Relaxed surfaces of Al2BeSiP4 (I-4)

Miller indices refer to the conventional cell with roughly a = 5.3 Å, c = 10.6 Å. A slab's termination, or an adsorbate's site, needn't be the most stable one. Unless it was free, the lattice is the bulk crystal's, which may come from another functional.

A (102) slab (12 Al, 6 Be, 24 P and 6 Si atoms), relaxed in r2SCAN with the first 16 atoms held:
48
Lattice="5.3063 0 0 0 14.9591 0 0 0 23.4436" pbc="T T F"
P 3.953 13.125 10.7
P 4.103 1.891 10.822
Be 0 3.715 10.814
Al 0 7.455 10.814
Al 0 11.195 10.814
Si 0 14.934 10.814
P 4.006 5.47 10.874
P 3.856 9.333 10.859
P 1.3 3.764 12.57
Al 2.653 1.833 12.684
Si 2.653 5.573 12.684
P 1.45 7.488 12.692
Be 2.653 9.312 12.684
P 1.353 11.068 12.744
Al 2.653 13.052 12.684
P 1.203 14.93 12.729
P 3.909 1.977 6.868
P 4.023 5.64 6.926
P 3.721 13.093 6.86
P 3.852 9.22 7.009
Be 4.991 7.487 7.509
Al 4.924 11.231 7.456
Al 4.946 14.899 7.45
Si 4.953 3.792 7.55
P 1.314 7.531 8.839
Be 2.721 13.06 8.845
Al 2.665 1.84 8.91
Al 2.694 5.632 8.89
Si 2.673 9.343 8.886
P 1.458 11.262 8.928
P 1.275 3.744 9.02
P 1.382 14.816 8.998
P 4.007 9.335 14.441
P 4.031 1.697 14.612
Al 0.019 3.696 14.607
P 3.887 5.566 14.584
Si 0.011 11.158 14.589
P 4.121 13.09 14.573
Be 0.013 14.902 14.599
Al 0.088 7.405 14.665
Si 2.283 1.851 15.955
Be 2.319 5.544 16.018
Al 2.302 9.191 16.033
Al 2.307 13.079 16.011
P 1.174 0.063 16.526
P 1.339 3.703 16.575
P 1.107 11.158 16.555
P 1.274 7.265 16.669

A (100) slab (8 Al, 4 Be, 16 P and 4 Si atoms), relaxed in r2SCAN:
32
Lattice="5.3063 0 0 0 10.5426 0 0 0 24.78" pbc="T T F"
P 3.573 0.559 6.96
P 2.07 9.421 7.121
Al 0.118 10.341 8.332
Al 3.006 2.086 8.613
Si 3.024 7.805 8.558
Be 4.675 6.07 8.788
P 4.027 4.05 9.553
P 1.27 6.671 9.571
P 1.236 1.293 9.842
P 3.995 9.29 9.929
Si 5.271 2.739 11.008
Al 2.557 5.315 11.008
Be 2.705 0.062 11.054
Al 0.086 7.959 11.176
P 3.976 1.338 12.263
P 1.123 4.071 12.373
P 1.53 9.342 12.407
P 3.984 6.609 12.517
Al 2.567 2.687 13.604
Be 5.255 5.334 13.726
Al 0.096 0.044 13.772
Si 2.688 8.01 13.772
P 3.964 4.018 14.851
P 1.417 6.564 14.938
P 1.383 1.4 15.209
P 3.932 9.321 15.227
Be 3.284 0.799 15.992
Si 4.935 2.534 16.222
Al 4.953 7.357 16.167
Al 2.535 5.07 16.448
P 0.584 4.15 17.659
P 4.386 5.83 17.82

A (110) slab (6 Al, 3 Be, 12 P and 3 Si atoms), relaxed in r2SCAN with the first 8 atoms held:
24
Lattice="6.4703 0 0 -2.1186 6.1136 0 0 0 23.4753" pbc="T T F"
P 0.107 2.357 10.712
Al 0 0 10.781
Be 2.176 3.057 10.781
P 2.16 5.241 10.85
P 3.179 2.258 12.551
Si 3.235 0 12.657
Al -1.059 3.057 12.657
P -1.036 5.428 12.763
P 2.195 5.477 6.805
P -0.102 2.223 7.045
Al 1.908 3.32 7.443
Be 6.15 0.125 7.468
P -1.084 5.306 8.826
Al 1.162 6.089 8.782
Si -1.055 3.046 8.851
P 3.284 2.329 9.045
P 2.305 5.397 14.466
P 0.005 2.16 14.645
Al 2.196 3.05 14.551
Be -2.096 6.08 14.577
Al 2.944 0.168 15.993
Si 5.133 3.256 15.993
P 3.201 2.412 16.642
P -1.228 5.352 16.573

A (211) slab (10 Al, 5 Be, 20 P and 5 Si atoms), relaxed in r2SCAN with the first 14 atoms held:
40
Lattice="6.4703 0 0 -0.0572 9.9084 0 0 0 25.1835" pbc="T T F"
P 3.121 5.647 10.833
Al 4.294 1.408 11.011
P 2.102 2.242 11.278
Si 3.178 7.777 11.59
P 1.025 8.452 11.752
Be 2.119 4.237 12.169
P 0.05 4.859 12.498
Al 1.059 0.698 12.748
P 5.297 1.397 13.148
Al 6.413 7.067 13.327
P 4.221 7.9 13.593
Si 5.354 3.527 13.905
P 3.201 4.202 14.067
Be 4.237 9.896 14.484
P 3.105 7.047 7.056
P 2.15 3.399 7.695
Si 4.758 5.795 7.703
Be 4.185 3.603 8.026
P 0.885 0.042 8.302
Al 2.859 8.923 8.412
Al 2.04 5.524 8.619
P 6.392 6.545 8.993
Si 1.173 2.074 9.203
P 5.461 2.759 9.475
Be -0.006 8.568 9.792
P 4.366 9.112 10.192
Al 5.364 4.924 10.454
P 2.254 0.647 14.71
Al 3.25 6.334 15.144
P 1.011 7.096 15.505
Al 2.116 2.766 15.702
P 6.359 3.709 15.955
Si 1.158 9.269 16.18
P 5.483 9.871 16.369
Be 6.053 5.832 16.454
Al 4.955 2.099 16.954
P 4.187 6.182 17.307
Al 4.04 8.441 17.436
P 2.861 2.099 17.91
P 2.25 9.808 18.117
